Relaxed structures from a DFT study of interstitial H in amorphous In-Ga-Zn oxide (In:Ga:Zn = 2:3:1)

They can include metastable forms and reference structures, such as a clean host or a free molecule. Learned potentials proposed many of the starting structures, and made any amorphous part.

A periodic cell (Ga36In24O102Zn12), relaxed in r2SCAN:
174
Lattice="12.983 0 0 0 12.983 0 0 0 12.983" pbc="T T T"
O 10.443 5.487 0.029
O 8.688 10.301 -0.001
Ga 8.89 4.436 0.099
O 2.885 11.688 0.078
O 0.194 4.193 0.176
In 2.065 9.767 0.238
Ga 4.774 12.159 0.218
O 5.375 10.006 0.536
Ga 5.894 5.939 0.635
Ga 9.825 9.007 0.584
In 7.609 1.079 0.763
Ga 5.048 3.287 0.856
O 0.216 12.673 0.873
Zn 7.207 10.628 1.049
O 6.429 12.385 1.03
Ga 11.99 5.336 1.091
O 12.632 7.121 1.184
O 8.703 3.051 1.338
Zn 1.786 3.552 1.323
O 4.136 0.538 1.408
O 11.621 2.342 1.479
O 11.204 9.789 1.59
In 2.131 12.933 1.612
O 3.094 8.784 1.766
O 6.026 7.277 1.896
Ga 4.92 8.729 1.866
O 9.303 0.248 1.966
O 3.626 3.407 1.991
O 6.077 4.495 1.998
In 2.047 6.871 1.995
O 9.054 8.103 1.979
O 0.715 10.028 1.976
Zn 12.142 11.478 1.969
Ga 10.03 1.971 2.164
O 1.544 1.811 2.329
Ga 12.313 8.513 2.417
O 1.238 5.015 2.458
O 6.684 1.754 2.667
Ga 5.276 0.66 2.841
Ga 12.724 1.685 2.755
O 11.43 5.173 2.843
O 7.832 10.636 2.948
In 7.654 3.545 3.282
Ga 9.104 12.009 3.33
O 12.191 0.037 3.382
O 3.573 6.527 3.397
Zn 7.208 6.953 3.394
O 2.432 11.824 3.434
In 4.512 4.704 3.472
O 0.846 7.939 3.493
Ga 9.391 9.149 3.451
O 8.405 5.435 3.583
O 5.315 9.195 3.636
Ga 1.629 10.085 3.583
Ga 12.964 4.633 3.72
O 5.315 12.063 3.842
O 9.573 2.488 3.862
O 11.117 8.201 3.954
O 10.238 10.721 3.985
In 10.159 6.294 4.138
Ga 6.365 10.603 4.089
Zn 2.209 2.344 4.167
O 0.042 2.892 4.171
O 4.093 1.232 4.303
O 8.399 8.085 4.653
Ga 3.656 12.399 4.689
O 6.104 3.888 4.796
O 0.292 10.73 4.82
O 8.487 12.912 4.809
In 4.186 7.868 4.919
O 3.308 3.801 4.996
O 5.929 6.582 5.008
O 2.556 9.261 4.973
O 0.518 5.609 5.206
Ga 9.661 1.3 5.255
Ga 1.082 7.435 5.256
Zn 11.564 9.852 5.291
In 12.964 12.8 5.331
O 1.537 1.177 5.661
O 10.898 5.21 5.765
O 6.938 10.578 5.825
In 5.221 2.276 5.877
O 11.088 0.454 6.066
O 2.62 6.869 6.199
Ga 2.813 5.029 6.274
Ga 6.273 5.189 6.321
In 7.106 8.239 6.309
Ga 7.537 12.246 6.321
O 0.068 8.527 6.374
O 3.483 11.73 6.369
O 8.96 2.492 6.46
O 6.468 0.747 6.59
In 1.62 10.235 6.636
Ga 12.703 4.779 6.681
Ga 10.101 3.882 6.755
O 5.039 8.537 6.784
O 10.729 10.628 6.949
Ga 1.878 2.166 7.166
O 11.834 3.214 7.162
O 1.562 4.017 7.209
O 4.438 5.334 7.23
O 0.584 11.906 7.235
O 3.718 1.726 7.293
O 7.389 6.366 7.283
O 6.324 3.458 7.389
Ga 10.63 12.397 7.562
O 8.766 12.66 7.671
Zn 4.618 10.2 7.829
Ga 3.916 12.928 7.793
Ga 12.266 7.832 7.915
O 10.438 7.862 7.862
O 12.838 6.091 7.983
O 8.015 9.16 8.011
In 7.8 1.704 8.062
Ga 9.812 9.578 8.134
O 2.765 9.365 8.164
O 9.548 4.645 8.257
Zn 9.117 6.486 8.266
In 4.009 7.381 8.322
O 5.351 11.922 8.378
O 11.81 0.119 8.844
O 1.159 1.727 8.852
In 5.06 4.138 8.944
Ga 0.813 12.678 8.897
In 11.753 2.208 8.984
O 2.726 12.545 9.111
O 12.796 9.043 9.188
O 9.602 2.01 9.345
O 5.275 9.114 9.402
Ga 7.128 9.436 9.57
O 6.737 1.158 9.772
In 0.64 5.447 9.783
O 4.936 6.107 9.792
O 2.327 6.992 9.759
O 10.035 10.31 9.774
Zn 8.775 4.12 9.874
In 1.748 9.008 9.995
Ga 6.087 12.451 9.998
O 4.156 2.589 10.061
O 12.42 3.753 10.19
O 6.802 4.17 10.2
Ga 2.329 2.528 10.341
O 9.048 6.212 10.336
O 7.321 11.126 10.329
O 0.807 11.752 10.542
O 2.211 4.382 10.581
In 6.883 6.279 10.865
O 12.26 6.539 10.93
In 11.76 9.784 10.908
Zn 2.94 11.764 10.895
Zn 6 2.479 10.994
O 7.208 8.354 11.037
Ga 9.678 1.721 11.181
O 3.206 9.725 11.33
Ga 10.475 6.586 11.442
In 9.15 11.469 11.36
O 4.843 12.28 11.355
O 11.525 1.607 11.49
In 3.463 5.933 11.476
O 9.166 3.4 11.621
In 5.205 9.065 11.582
O 1.268 1.821 11.706
Ga 12.764 3.002 11.846
O 0.586 9.172 11.864
O 11.175 11.496 11.932
In 12.709 12.896 11.903
O 8.69 0.451 12.003
O 10.577 8.336 12.03
O 5.091 7.139 12.301
Zn 0.335 7.28 12.338
O 4.694 4.703 12.706
O 6.055 2.162 12.844
O 7.532 5.621 12.799
O 2.138 6.804 12.867

A periodic cell (Ga36HIn24O102Zn12, charge +1), relaxed in r2SCAN:
175
Lattice="12.983 0 0 0 12.983 0 0 0 12.983" pbc="T T T"
O 0.192 4.248 0.048
Ga 8.906 4.372 0.122
O 8.79 10.22 0.102
In 2.123 9.737 0.16
Ga 4.822 12.14 0.181
H 1.545 1.696 0.356
O 5.344 9.941 0.547
Ga 10.087 9.061 0.582
O 6.593 12.279 0.617
In 7.594 1.055 0.816
Ga 4.945 3.301 0.929
Ga 6.218 6.23 0.853
O 0.148 12.87 0.876
Zn 1.941 3.798 1.038
Ga 11.925 5.232 0.985
Zn 7.195 10.499 1.002
O 12.601 6.98 1.211
O 1.661 1.839 1.35
O 11.581 2.382 1.32
O 8.717 3.041 1.399
O 4.156 0.279 1.541
O 11.593 9.698 1.552
O 3.111 8.813 1.732
In 2.154 12.604 1.669
O 5.814 4.732 1.827
O 1.146 10.595 1.88
O 9.325 0.227 1.986
In 2.092 6.953 1.974
O 6.399 7.617 1.995
O 9.465 8.023 1.974
Ga 4.913 8.73 1.981
Zn 12.235 11.461 2.035
Ga 12.906 1.501 2.193
Ga 10.091 1.93 2.166
O 4.121 2.889 2.531
O 1.615 4.999 2.46
Ga 12.073 8.209 2.518
O 6.73 1.674 2.719
O 11.571 4.978 2.788
O 7.762 10.581 2.932
Ga 5.011 1.109 2.951
O 3.78 6.667 3.192
O 12.304 0.093 3.265
Ga 9.062 11.942 3.292
In 7.719 3.403 3.39
O 0.79 8.049 3.401
Ga 0.216 4.473 3.523
O 8.374 5.377 3.482
Ga 9.258 9.061 3.469
O 0.544 2.691 3.594
In 4.577 4.769 3.627
Ga 1.583 10.175 3.607
Zn 7.115 6.858 3.65
O 5.198 9.289 3.728
O 2.304 12.04 3.735
O 9.673 2.465 3.875
O 10.21 10.61 3.854
O 5.338 12.23 3.891
In 10.21 6.075 4.024
O 11.053 8.018 4.093
Ga 6.286 10.704 4.074
Zn 2.322 2.38 4.37
O 4.009 1.258 4.576
O 8.224 8.124 4.682
O 0.15 10.711 4.709
O 6.202 3.801 4.827
Ga 3.741 12.378 4.818
O 8.493 12.859 4.784
In 4.1 7.888 4.94
O 2.523 9.332 4.948
O 5.701 6.361 4.983
O 0.386 5.507 5.06
Ga 0.927 7.357 5.15
Ga 9.691 1.228 5.232
O 3.405 3.878 5.183
In 0.069 12.821 5.222
Zn 11.492 9.832 5.274
O 1.431 1.303 5.762
O 10.79 5.198 5.788
O 6.879 10.626 5.827
O 11.117 0.358 5.979
In 5.174 2.325 6.05
O 2.505 6.825 5.98
O 0.017 8.49 6.306
Ga 7.492 12.292 6.296
O 8.926 2.407 6.419
Ga 2.78 5.063 6.439
Ga 6.254 5.213 6.401
In 7.074 8.453 6.398
O 3.499 11.697 6.485
Ga 12.611 4.771 6.62
In 1.569 10.169 6.634
O 6.472 0.801 6.663
Ga 10.016 3.834 6.741
O 5.001 8.55 6.776
O 10.617 10.539 6.904
O 11.747 3.206 7.107
O 0.481 11.808 7.148
O 7.297 6.511 7.25
Ga 1.79 2.16 7.332
O 1.468 4.038 7.267
O 6.191 3.599 7.444
O 3.641 1.732 7.485
O 4.31 5.49 7.456
Ga 10.605 12.313 7.468
O 8.752 12.621 7.631
Zn 4.565 10.249 7.823
O 12.808 6.099 7.897
Ga 12.22 7.832 7.87
O 10.392 7.858 7.899
Ga 3.808 12.918 7.924
In 7.896 1.621 8.097
O 9.216 4.617 8.113
O 7.98 9.205 8.134
O 2.758 9.325 8.145
Zn 9.068 6.491 8.174
Ga 9.787 9.574 8.216
In 4.082 7.45 8.451
O 5.299 11.958 8.47
O 0.836 1.47 8.714
Ga 0.639 12.559 8.836
In 11.791 2.096 8.896
O 11.62 12.947 8.852
In 5.024 4.221 9.082
O 12.783 9.047 9.115
O 2.562 12.347 9.121
O 9.651 2.072 9.339
O 5.258 9.099 9.433
In 0.671 5.42 9.668
Ga 7.082 9.442 9.691
O 6.888 1.132 9.834
O 2.328 7.026 9.754
O 10.009 10.329 9.84
Zn 8.868 4.095 9.866
O 4.976 6.18 10.015
In 1.721 9.028 9.961
Ga 6.107 12.474 10.05
O 12.447 3.746 10.056
O 6.866 4.193 10.212
O 4.39 2.64 10.281
O 9.11 6.215 10.282
O 2.362 4.502 10.443
O 7.279 11.105 10.463
O 0.532 11.614 10.484
In 11.822 9.903 10.837
In 7.01 6.221 10.852
O 12.303 6.469 10.89
Zn 3.001 11.79 10.88
Zn 6.236 2.47 11.056
O 7.126 8.293 11.145
Ga 9.75 1.711 11.17
Ga 2.878 2.92 11.229
O 3.249 9.643 11.299
O 4.806 12.47 11.335
O 11.621 1.599 11.382
Ga 10.525 6.599 11.392
In 3.362 6.026 11.523
In 9.117 11.464 11.472
O 9.19 3.377 11.624
Ga 12.825 3.032 11.695
In 5.147 8.869 11.678
O 1.408 1.96 11.77
O 0.596 9.181 11.831
In 12.608 12.821 11.896
O 10.731 8.334 12.002
O 8.79 0.481 12.055
O 11.123 11.421 12.102
Zn 0.215 7.337 12.343
O 4.996 6.921 12.61
O 3.52 3.906 12.815
O 7.576 5.599 12.802
O 6.126 2.337 12.934
O 2.068 6.93 12.855
O 2.891 11.704 12.897
O 10.399 5.487 12.969

A periodic cell (Ga36HIn24O102Zn12, charge +1), relaxed in HSE06:
175
Lattice="12.983 0 0 0 12.983 0 0 0 12.983" pbc="T T T"
O 0.166 4.229 0.069
Ga 8.885 4.373 0.11
O 8.783 10.238 0.08
In 2.141 9.725 0.168
Ga 4.82 12.158 0.179
H 1.562 1.696 0.362
O 5.353 9.924 0.546
Ga 10.082 9.091 0.576
O 6.589 12.283 0.592
In 7.588 1.05 0.79
Ga 4.959 3.288 0.945
Ga 6.192 6.222 0.856
O 0.176 12.861 0.853
Zn 1.93 3.802 1.044
Ga 11.901 5.231 0.978
Zn 7.194 10.507 0.997
O 12.535 6.978 1.201
O 11.578 2.34 1.339
O 1.669 1.83 1.351
O 8.729 3.043 1.391
O 4.159 0.28 1.551
O 11.581 9.705 1.566
In 2.164 12.597 1.662
O 5.834 4.719 1.837
O 3.119 8.829 1.752
O 1.164 10.591 1.875
O 9.307 0.22 1.994
In 2.119 6.966 1.997
O 6.401 7.602 1.992
O 9.441 8.058 1.95
Ga 4.921 8.717 1.982
Zn 12.269 11.459 2.017
Ga 12.925 1.504 2.201
Ga 10.084 1.909 2.17
O 1.602 5.025 2.454
Ga 12.052 8.202 2.51
O 4.143 2.89 2.554
O 6.732 1.676 2.678
O 11.564 4.951 2.78
O 7.74 10.598 2.928
Ga 5.027 1.1 2.959
O 3.817 6.661 3.166
O 12.358 0.082 3.255
In 7.737 3.398 3.343
Ga 9.041 11.933 3.294
O 0.773 8.038 3.383
Ga 0.217 4.474 3.513
O 8.39 5.372 3.541
Ga 9.251 9.048 3.464
O 0.577 2.705 3.584
In 4.601 4.765 3.636
Zn 7.128 6.867 3.643
Ga 1.601 10.182 3.601
O 5.205 9.267 3.733
O 2.327 12.036 3.719
O 9.659 2.447 3.875
O 10.18 10.598 3.866
O 5.34 12.222 3.901
In 10.243 6.021 4.051
O 11.028 7.981 4.075
Ga 6.276 10.689 4.079
Zn 2.357 2.391 4.373
O 4.05 1.259 4.593
O 8.173 8.174 4.669
O 0.157 10.701 4.699
O 6.281 3.762 4.809
Ga 3.743 12.385 4.82
O 8.484 12.858 4.784
In 4.097 7.871 4.934
O 2.535 9.339 4.937
O 0.31 5.511 5.048
O 5.686 6.306 4.965
Ga 0.89 7.336 5.119
Ga 9.685 1.217 5.233
O 3.456 3.886 5.204
In 0.079 12.803 5.212
Zn 11.486 9.838 5.26
O 1.448 1.27 5.728
O 10.774 5.173 5.827
O 6.854 10.639 5.839
O 11.116 0.321 5.94
O 2.487 6.789 5.859
In 5.184 2.335 6.078
Ga 6.447 5.167 6.255
O 0.026 8.473 6.3
Ga 7.477 12.302 6.283
Ga 2.758 5.063 6.441
In 7.069 8.464 6.402
O 8.954 2.364 6.465
O 3.506 11.69 6.481
Ga 12.616 4.749 6.635
In 1.569 10.143 6.615
O 6.513 0.837 6.696
Ga 10.022 3.803 6.781
O 5.002 8.518 6.773
O 10.631 10.511 6.912
O 11.742 3.193 7.138
O 7.402 6.496 7.114
O 0.499 11.784 7.134
O 1.431 3.99 7.172
Ga 1.785 2.133 7.297
O 6.073 3.734 7.386
Ga 10.629 12.288 7.44
O 3.63 1.704 7.469
O 4.044 5.553 7.649
O 8.77 12.566 7.612
Zn 4.563 10.247 7.798
O 12.837 6.088 7.91
Ga 12.242 7.824 7.87
O 10.419 7.851 7.914
Ga 3.788 12.903 7.925
In 7.984 1.514 8.145
O 9.195 4.596 8.125
O 7.985 9.167 8.145
O 2.739 9.317 8.145
Zn 9.104 6.474 8.154
Ga 9.791 9.556 8.221
In 4.037 7.486 8.498
O 5.287 11.968 8.471
O 0.842 1.447 8.684
Ga 0.637 12.543 8.821
O 11.628 12.949 8.814
In 11.818 2.086 8.91
In 5.005 4.328 9.074
O 12.783 9.031 9.131
O 2.554 12.322 9.125
O 9.684 2.051 9.364
O 5.249 9.129 9.428
In 0.648 5.456 9.715
Ga 7.068 9.457 9.685
O 6.886 1.136 9.838
O 2.298 7.075 9.827
O 10.012 10.33 9.833
Zn 8.843 4.099 9.877
In 1.709 9.068 9.976
Ga 6.098 12.481 10.046
O 12.477 3.736 10.057
O 4.984 6.253 10.074
O 6.849 4.236 10.186
O 4.377 2.741 10.257
O 9.103 6.226 10.287
O 7.293 11.125 10.43
O 2.307 4.567 10.55
O 0.505 11.619 10.471
In 11.815 9.902 10.833
In 7.018 6.242 10.86
O 12.283 6.467 10.932
Zn 3.018 11.794 10.887
Zn 6.208 2.511 11.024
O 7.102 8.308 11.136
Ga 9.781 1.718 11.194
Ga 2.897 2.978 11.255
O 3.253 9.643 11.306
O 4.807 12.491 11.335
O 11.649 1.596 11.39
Ga 10.506 6.614 11.41
In 9.117 11.467 11.459
O 9.169 3.368 11.624
In 3.335 6.092 11.551
Ga 12.863 3.029 11.693
In 5.143 8.866 11.685
O 1.448 1.985 11.776
O 0.595 9.216 11.842
In 12.599 12.803 11.898
O 10.721 8.35 12.001
O 8.818 0.479 12.058
O 11.116 11.418 12.084
Zn 0.194 7.379 12.367
O 4.952 6.952 12.662
O 7.544 5.591 12.796
O 6.13 2.345 12.915
O 3.533 3.907 12.854
O 2.049 6.985 12.896
O 2.912 11.691 12.908
O 10.373 5.482 12.966

A periodic cell (Ga36HIn24O102Zn12, charge +1), relaxed in r2SCAN:
175
Lattice="12.983 0 0 0 12.983 0 0 0 12.983" pbc="T T T"
O 0.139 4.317 0.074
Ga 8.912 4.383 0.113
O 2.934 11.601 0.138
Ga 4.841 11.858 0.097
In 2.034 9.675 0.212
O 5.328 9.941 0.51
O 6.574 12.26 0.544
H 4.667 1.159 0.633
Ga 9.88 8.935 0.603
In 7.599 1.034 0.805
Ga 6.261 6.335 0.816
Ga 4.981 3.491 0.901
O 0.21 12.645 0.87
Zn 1.798 3.506 1.015
Ga 11.934 5.373 1.007
Zn 7.222 10.513 1.041
O 12.603 7.122 1.142
O 4.322 0.51 1.291
O 11.69 2.306 1.407
O 8.745 3.028 1.37
In 2.15 12.915 1.52
O 11.201 9.786 1.609
O 5.878 4.842 1.809
O 9.342 0.203 1.947
O 3.057 8.894 1.88
In 2.101 6.87 1.984
O 6.354 7.696 1.989
O 9.2 7.983 2.025
Ga 4.87 8.795 2.014
O 0.691 9.978 1.954
Zn 12.156 11.46 2.033
Ga 10.117 1.902 2.123
O 1.7 1.838 2.191
O 1.592 4.883 2.4
Ga 12.318 8.495 2.415
O 4.293 2.921 2.508
O 6.852 1.667 2.738
Ga 12.854 1.676 2.651
O 11.579 5.116 2.788
O 7.796 10.644 2.92
Ga 5.119 1.192 2.963
O 3.777 6.636 3.211
O 2.48 11.829 3.336
Ga 9.093 11.982 3.322
O 12.245 0.079 3.351
In 7.818 3.418 3.428
O 0.816 7.785 3.433
O 8.431 5.396 3.512
Ga 9.408 9.101 3.477
Ga 1.688 10.096 3.502
Ga 0.202 4.626 3.576
In 4.654 4.784 3.633
Zn 7.223 6.931 3.58
O 5.324 12.244 3.661
O 9.727 2.433 3.847
O 5.204 9.344 3.755
In 10.251 6.224 4.013
O 11.129 8.169 3.974
O 10.222 10.695 3.985
Ga 6.314 10.762 4.044
O 0.207 2.887 4.053
Zn 2.246 2.376 4.194
O 4.009 1.23 4.487
Ga 3.715 12.351 4.611
O 8.331 8.14 4.7
O 0.298 10.729 4.72
O 6.235 3.8 4.832
O 8.504 12.901 4.803
In 4.147 7.865 4.936
O 2.477 9.199 4.927
O 5.784 6.385 4.956
O 3.402 3.84 5.109
O 0.494 5.572 5.14
Ga 1.046 7.418 5.22
Ga 9.713 1.251 5.255
Zn 11.583 9.855 5.295
In 0 12.793 5.31
O 1.526 1.176 5.656
O 10.832 5.23 5.746
O 6.872 10.663 5.795
In 5.153 2.325 6.005
O 11.112 0.42 6.094
O 2.598 6.829 6.112
In 7.08 8.43 6.346
O 0.034 8.519 6.333
O 3.462 11.682 6.282
Ga 7.512 12.301 6.315
O 8.918 2.458 6.387
Ga 2.787 5.016 6.384
Ga 6.273 5.199 6.406
O 6.458 0.804 6.619
Ga 12.64 4.769 6.6
In 1.608 10.226 6.585
Ga 10.031 3.878 6.705
O 5.014 8.534 6.775
O 10.641 10.572 6.929
O 11.737 3.247 7.145
Ga 1.799 2.119 7.214
O 1.49 3.992 7.23
O 0.423 11.781 7.192
O 7.283 6.507 7.271
O 3.652 1.713 7.418
O 4.364 5.401 7.401
O 6.235 3.535 7.452
Ga 10.598 12.329 7.554
O 8.742 12.66 7.665
Ga 3.818 12.873 7.741
O 12.807 6.093 7.908
Ga 12.222 7.834 7.873
O 10.389 7.852 7.864
Zn 4.558 10.194 7.855
In 7.837 1.691 8.067
O 9.195 4.613 8.086
O 7.947 9.216 8.08
O 2.736 9.326 8.119
Zn 9.066 6.487 8.158
Ga 9.761 9.562 8.163
O 5.3 11.923 8.347
In 4.025 7.391 8.385
O 0.848 1.482 8.631
Ga 0.691 12.589 8.841
In 11.802 2.099 8.899
O 2.606 12.285 8.946
O 11.643 12.938 8.943
In 5.019 4.169 9.067
O 12.728 9.059 9.148
O 9.639 2.064 9.333
O 5.228 9.062 9.424
In 0.638 5.392 9.672
Ga 7.073 9.417 9.657
O 6.799 1.108 9.794
Zn 8.863 4.076 9.842
O 2.309 7.048 9.755
O 9.893 10.233 9.835
In 1.691 9.052 9.945
O 4.942 6.141 9.981
Ga 6.01 12.445 9.977
O 12.464 3.699 10.116
O 6.851 4.146 10.22
O 4.345 2.646 10.323
O 9.095 6.18 10.256
O 7.198 11.097 10.421
O 2.34 4.536 10.464
O 0.801 11.829 10.591
In 6.984 6.196 10.801
Zn 2.861 11.793 10.828
O 12.281 6.489 10.867
In 11.665 9.751 10.874
Zn 6.203 2.428 11.061
O 7.097 8.26 11.101
Ga 9.749 1.708 11.163
Ga 2.859 2.982 11.295
O 3.187 9.67 11.331
O 4.698 12.347 11.284
Ga 10.499 6.546 11.381
In 9.039 11.454 11.428
O 11.608 1.594 11.462
In 3.339 6.057 11.526
O 9.187 3.379 11.616
In 5.103 8.858 11.615
Ga 12.798 3.026 11.795
O 0.528 9.229 11.798
In 12.569 12.794 11.941
O 8.755 0.484 12.03
O 10.628 8.261 12.041
O 11.07 11.417 11.966
O 1.452 2.099 12.058
Zn 0.24 7.346 12.292
O 4.99 6.942 12.581
O 7.578 5.613 12.766
O 3.492 3.997 12.866
O 2.115 7.105 12.866
O 8.66 10.109 12.94
O 5.988 2.264 12.958
O 10.392 5.5 12.979

A periodic cell (Ga36HIn24O102Zn12, charge +1), relaxed in HSE06:
175
Lattice="12.983 0 0 0 12.983 0 0 0 12.983" pbc="T T T"
O 0.125 4.292 0.109
Ga 8.892 4.381 0.101
O 2.941 11.605 0.15
Ga 4.838 11.841 0.099
In 2.041 9.681 0.222
O 5.32 9.927 0.514
O 6.568 12.25 0.521
H 4.688 1.147 0.641
Ga 9.881 8.964 0.606
In 7.592 1.009 0.783
Ga 6.235 6.323 0.818
O 0.241 12.643 0.843
Ga 5 3.465 0.921
Zn 1.816 3.535 1.04
Ga 11.909 5.364 1.002
Zn 7.212 10.499 1.033
O 12.532 7.116 1.145
O 4.335 0.512 1.3
O 11.686 2.278 1.435
O 8.766 3.035 1.366
In 2.162 12.921 1.519
O 11.206 9.795 1.619
O 5.91 4.819 1.812
O 3.057 8.939 1.904
O 0.697 9.981 1.941
O 9.329 0.198 1.959
In 2.129 6.892 2.011
O 6.38 7.692 1.965
O 9.184 8.018 2.007
Ga 4.865 8.744 2.021
Zn 12.193 11.463 2.017
Ga 10.114 1.879 2.137
O 1.715 1.84 2.175
O 1.599 4.918 2.428
Ga 12.305 8.494 2.406
O 4.313 2.925 2.536
O 6.858 1.664 2.688
Ga 12.877 1.672 2.654
O 11.562 5.077 2.779
O 7.76 10.668 2.912
Ga 5.14 1.178 2.971
O 3.865 6.673 3.119
O 12.283 0.069 3.334
O 2.464 11.857 3.341
Ga 9.067 11.963 3.319
In 7.841 3.422 3.356
O 0.818 7.818 3.412
Ga 9.407 9.078 3.48
Ga 1.712 10.094 3.479
Ga 0.192 4.614 3.563
In 4.679 4.797 3.633
O 8.45 5.404 3.565
Zn 7.251 6.957 3.555
O 5.303 12.234 3.673
O 5.233 9.298 3.756
O 9.71 2.417 3.858
O 0.249 2.884 4.044
O 11.113 8.128 3.969
O 10.189 10.675 3.99
Ga 6.291 10.75 4.04
In 10.29 6.168 4.053
Zn 2.297 2.383 4.179
O 4.06 1.242 4.51
Ga 3.697 12.373 4.621
O 8.28 8.195 4.689
O 0.292 10.701 4.699
O 6.338 3.763 4.785
O 8.492 12.894 4.799
O 5.75 6.326 4.924
In 4.137 7.857 4.928
O 2.527 9.254 4.91
O 3.473 3.863 5.134
O 0.316 5.6 5.112
Ga 0.968 7.375 5.179
Ga 9.71 1.229 5.255
Zn 11.577 9.851 5.281
In 0.022 12.757 5.278
O 1.552 1.125 5.597
O 10.767 5.205 5.812
O 6.832 10.686 5.801
O 2.562 6.765 5.878
O 11.12 0.365 6.044
In 5.176 2.356 6.027
Ga 6.51 5.169 6.217
O 0.051 8.501 6.334
In 7.07 8.468 6.346
O 3.48 11.68 6.286
Ga 7.493 12.315 6.298
Ga 2.758 5.012 6.396
O 8.944 2.379 6.458
Ga 12.618 4.742 6.62
In 1.617 10.194 6.557
O 6.512 0.857 6.677
Ga 10.008 3.831 6.759
O 5.01 8.497 6.782
O 10.664 10.526 6.939
Ga 1.796 2.085 7.148
O 1.417 3.931 7.078
O 7.408 6.511 7.099
O 11.708 3.235 7.193
O 0.449 11.753 7.167
O 3.644 1.695 7.386
O 6.038 3.765 7.351
Ga 10.646 12.288 7.518
O 8.773 12.57 7.644
O 3.942 5.496 7.707
Ga 3.817 12.873 7.739
Zn 4.554 10.199 7.82
O 12.846 6.08 7.924
O 10.42 7.835 7.886
Ga 12.25 7.825 7.88
In 7.969 1.519 8.15
O 9.113 4.575 8.092
Zn 9.108 6.458 8.118
O 7.95 9.18 8.096
O 2.72 9.31 8.126
Ga 9.764 9.535 8.173
O 5.301 11.934 8.347
In 3.983 7.449 8.48
O 0.86 1.459 8.575
Ga 0.71 12.574 8.813
In 11.844 2.083 8.92
O 2.615 12.272 8.939
O 11.669 12.93 8.902
In 4.975 4.297 9.068
O 12.728 9.046 9.165
O 9.686 2.029 9.372
O 5.22 9.108 9.434
In 0.625 5.431 9.726
Ga 7.065 9.434 9.662
O 6.806 1.098 9.815
O 9.893 10.221 9.834
Zn 8.825 4.069 9.856
O 2.274 7.107 9.861
In 1.675 9.1 9.97
Ga 6.002 12.438 9.983
O 12.506 3.688 10.12
O 4.965 6.234 10.076
O 6.822 4.185 10.186
O 4.332 2.741 10.295
O 9.096 6.181 10.254
O 7.223 11.116 10.397
O 2.291 4.604 10.582
O 0.813 11.844 10.573
In 7.006 6.215 10.807
Zn 2.864 11.815 10.829
O 12.264 6.49 10.91
In 11.651 9.738 10.872
Zn 6.168 2.47 11.026
O 7.073 8.275 11.104
Ga 9.79 1.713 11.204
Ga 2.879 3.034 11.32
O 3.185 9.674 11.347
O 4.7 12.343 11.288
Ga 10.482 6.556 11.395
In 9.049 11.457 11.423
O 11.645 1.591 11.474
O 9.157 3.364 11.616
In 3.313 6.122 11.575
In 5.093 8.854 11.626
Ga 12.846 3.021 11.798
O 0.516 9.264 11.812
O 11.08 11.424 11.925
In 12.585 12.777 11.931
O 8.79 0.478 12.043
O 1.488 2.104 12.038
O 10.61 8.271 12.042
Zn 0.214 7.39 12.324
O 4.923 6.991 12.669
O 7.549 5.606 12.757
O 5.996 2.263 12.938
O 3.509 3.992 12.908
O 2.083 7.149 12.922
O 8.674 10.143 12.941
O 10.371 5.487 12.969
